Relaxed structures from a DFT study of rutile TiO2 with 2 Y for Ti and 1 O vacancy in 8 formula units; lowest arrangement found, (101) film clamped to the lattice of IrO2

They can include metastable forms, forms that only their symmetry keeps from distorting, and reference structures, such as a clean host or a free molecule. Many lattices were held, and may come from another functional. Learned potentials proposed many of the starting structures, and made any amorphous part.

A crystal, started in the rutile structure (15 O, 6 Ti and 2 Y atoms), loosely relaxed in PBEsol while clamped as a (101) film:
23
Lattice="4.9548 4.7408 -0.0006 4.461 -4.2086 -0.0006 -5.1745 -0.3039 -6.3197" pbc="T T T"
Y -0.714 0.111 -6.312
O -3.687 1.089 -6.294
Y -0.165 4.053 -6.291
O -2.041 -1.667 -6.247
Ti 1.584 -2.284 -4.928
O 0.617 -0.75 -4.692
O 3.365 0.834 -4.557
Ti 2.376 2.416 -4.543
O -1.244 1.094 -4.393
O 0.927 3.633 -4.448
O 1.028 -2.915 -3.153
Ti -0.003 0.253 -3.164
Ti 4.713 0.554 -3.161
O 3.302 3.148 -3.163
O 1.24 1.537 -3.136
O 1.091 -0.77 -1.907
O 3.406 0.826 -1.855
O 3.41 -3.48 -1.664
O 5.536 -0.471 -1.719
Ti 2.346 2.393 -1.628
Ti 2.088 -2.214 -1.342
O 3.343 2.945 -0.136
O 6.01 2.018 -0.025

A crystal, started in the rutile structure (15 O, 6 Ti and 2 Y atoms), relaxed in PBEsol while clamped as a (101) film:
23
Lattice="4.897 4.8171 0.0444 4.4031 -4.1323 0.0444 -5.0008 -0.5328 -6.4547" pbc="T T T"
O 1.732 1.448 -6.38
O -1.566 -1.513 -6.06
Ti 1.641 -2.505 -5.011
O 0.939 -0.815 -4.748
O 0.806 3.355 -4.733
Ti 2.46 2.437 -4.587
O 3.39 0.826 -4.467
O -1.106 0.862 -4.539
O 0.898 -3.167 -3.44
Ti 0.094 0.135 -3.258
Ti 4.713 0.271 -3.245
O 1.341 1.406 -3.182
O 3.314 3.136 -3.102
O 3.497 -2.87 -1.894
O 0.871 -0.866 -1.763
O 3.344 0.44 -1.814
Ti 2.364 2.215 -1.661
O 5.601 -0.511 -1.64
Ti 2.514 -1.534 -1.151
O 3.519 2.765 -0.235
Y 8.857 0.667 0.01
Y 4.823 0.803 -0.022
O 1.412 1.387 -0.012

A crystal, started in the rutile structure (15 O, 6 Ti and 2 Y atoms), relaxed in r2SCAN+rVV10 while clamped as a (101) film:
23
Lattice="4.8886 4.8082 0.0458 4.4107 -4.1434 0.0457 -4.9972 -0.5187 -6.4705" pbc="T T T"
O 1.735 1.453 -6.395
O -1.566 -1.502 -6.074
Ti 1.65 -2.51 -5.012
O 0.951 -0.818 -4.753
O 0.802 3.356 -4.736
O -1.1 0.874 -4.551
Ti 2.457 2.436 -4.598
O 3.4 0.833 -4.477
O 0.908 -3.17 -3.437
Ti 0.085 0.128 -3.265
Ti 4.708 0.261 -3.25
O 1.338 1.4 -3.187
O 3.314 3.141 -3.112
O 3.5 -2.873 -1.902
O 0.869 -0.873 -1.767
O 3.343 0.423 -1.822
Ti 2.35 2.209 -1.664
O 5.611 -0.526 -1.643
Ti 2.518 -1.532 -1.162
O 3.509 2.754 -0.239
Y 8.851 0.644 0.011
Y 4.829 0.795 -0.023
O 1.409 1.385 -0.008

A crystal, started in the rutile structure (15 O, 6 Ti and 2 Y atoms), relaxed in LDA while clamped as a (101) film:
23
Lattice="4.8319 4.7597 0.0287 4.3773 -4.1234 0.0286 -4.9307 -0.4994 -6.3759" pbc="T T T"
O 1.756 1.441 -6.312
O -1.508 -1.476 -5.986
Ti 1.655 -2.483 -4.979
O 0.948 -0.804 -4.702
O 0.792 3.326 -4.699
Ti 2.431 2.401 -4.568
O -1.094 0.851 -4.489
O 3.369 0.81 -4.419
O 0.921 -3.14 -3.407
Ti 0.076 0.102 -3.225
Ti 4.687 0.239 -3.227
O 1.332 1.387 -3.153
O 3.295 3.118 -3.077
O 3.477 -2.853 -1.897
O 3.31 0.397 -1.804
O 0.861 -0.871 -1.737
Ti 2.328 2.187 -1.67
O 5.564 -0.526 -1.631
Ti 2.521 -1.501 -1.166
O 3.476 2.721 -0.23
Y 8.753 0.629 -0.02
Y 4.783 0.796 -0.036
O 1.382 1.367 -0.031
